Relaxed crystal structures

Nb2VN5 (Cmcm), relaxed in r2SCAN:
{"group": "Cmcm", "cell": {"a": 3.831, "b": 10.135, "c": 9.943}, "sites": [["V", "4c", 0, 0.206, 0.25], ["Nb", "8f", 0, 0.1302, 0.5631], ["N", "4c", 0, 0.7448, 0.25], ["N", "8f", 0, 0.0498, 0.1221], ["N", "8f", 0, 0.3068, 0.0832]]}

Nb5VN10 (Cm), relaxed in r2SCAN:
{"group": "Cm", "cell": {"a": 10.154, "b": 3.849, "c": 10.256, "beta": 90.63}, "sites": [["V", "2a", 0.12, 0, 0.56], ["Nb", "2a", 0.2052, 0, 0.2553], ["Nb", "2a", 0.7936, 0, 0.7501], ["Nb", "2a", 0.8722, 0, 0.0631], ["Nb", "2a", 0.1343, 0, 0.9413], ["Nb", "2a", 0.863, 0, 0.4475], ["N", "2a", 0.7686, 0, 0.2569], ["N", "2a", 0.2349, 0, 0.7521], ["N", "2a", 0.0499, 0, 0.1273], ["N", "2a", 0.9623, 0, 0.6277], ["N", "2a", 0.0517, 0, 0.396], ["N", "2a", 0.9533, 0, 0.886], ["N", "2a", 0.3109, 0, 0.0806], ["N", "2a", 0.6867, 0, 0.5754], ["N", "2a", 0.3106, 0, 0.4333], ["N", "2a", 0.6921, 0, 0.9279]]}

MgNb2N4 (I41md), relaxed in r2SCAN:
{"group": "I4_1md", "cell": {"a": 6.226, "c": 8.934}, "sites": [["Mg", "4a", 0, 0, 0], ["Nb", "8b", 0, 0.2385, 0.6107], ["N", "8b", 0, 0.2321, 0.3927], ["N", "8b", 0, 0.2822, 0.8718]]}

MgNb2N4 (Cc), relaxed in r2SCAN:
{"group": "Cc", "cell": {"a": 8.768, "b": 8.932, "c": 6.183, "beta": 134.22}, "sites": [["Mg", "4a", 0, 0.1144, 0], ["Nb", "4a", 0.0062, 0.4711, 0.7572], ["Nb", "4a", 0.2367, 0.243, 0.7088], ["N", "4a", 0.0087, 0.2595, 0.7449], ["N", "4a", 0.2236, 0.4815, 0.7357], ["N", "4a", 0.2783, 0.0165, 0.7964], ["N", "4a", 0.4987, 0.2517, 0.7753]]}

MgNb2N4 (P41212), relaxed in r2SCAN:
{"group": "P4_12_12", "cell": {"a": 6.265, "c": 8.808}, "sites": [["Mg", "4a", 0.7461, 0.7461, 0], ["Nb", "8b", 0.0333, 0.253, 0.8691], ["N", "8b", 0.4797, 0.2472, 0.114], ["N", "8b", 0.2476, 0.0245, 0.891]]}

MgNb2N4 (Pm), relaxed in r2SCAN:
{"group": "Pm", "cell": {"a": 5.331, "b": 3.086, "c": 5.987, "beta": 120.14}, "sites": [["Nb", "1a", 0.03, 0, 0], ["Nb", "1b", 0.459, 0.5, -0.1441], ["Mg", "1b", -0.1955, 0.5, 0.4239], ["N", "1a", 0.763, 0, 0.1385], ["N", "1b", 0.3011, 0.5, 0.1443], ["N", "1a", 0.1817, 0, 0.6923], ["N", "1b", 0.7318, 0.5, 0.7359]]}

Nb3N5 (C2/m), relaxed in r2SCAN:
{"group": "C2/m", "cell": {"a": 10.896, "b": 4, "c": 9.579, "beta": 95.78}, "sites": [["Nb", "4i", 0.1364, 0, 0.0324], ["Nb", "4i", 0.7563, 0, 0.2763], ["Nb", "4i", 0.0641, 0, 0.3652], ["N", "4i", 0.6919, 0, 0.0592], ["N", "4i", 0.227, 0, 0.2526], ["N", "4i", 0.6052, 0, 0.3619], ["N", "4i", 0.9728, 0, 0.139], ["N", "4i", 0.8947, 0, 0.4247]]}

Nb3N5 (Pnma), relaxed in r2SCAN:
{"group": "Pnma", "cell": {"a": 9.368, "b": 6.049, "c": 5.625}, "sites": [["Nb", "8d", 0.1792, 0.9984, 0.0021], ["Nb", "4c", 0.0018, 0.25, 0.5795], ["N", "8d", 0.3891, 0.0278, 0.1476], ["N", "4c", 0.1838, 0.25, 0.3015], ["N", "4c", 0.5002, 0.25, 0.5442], ["N", "4c", 0.2925, 0.25, 0.7891]]}
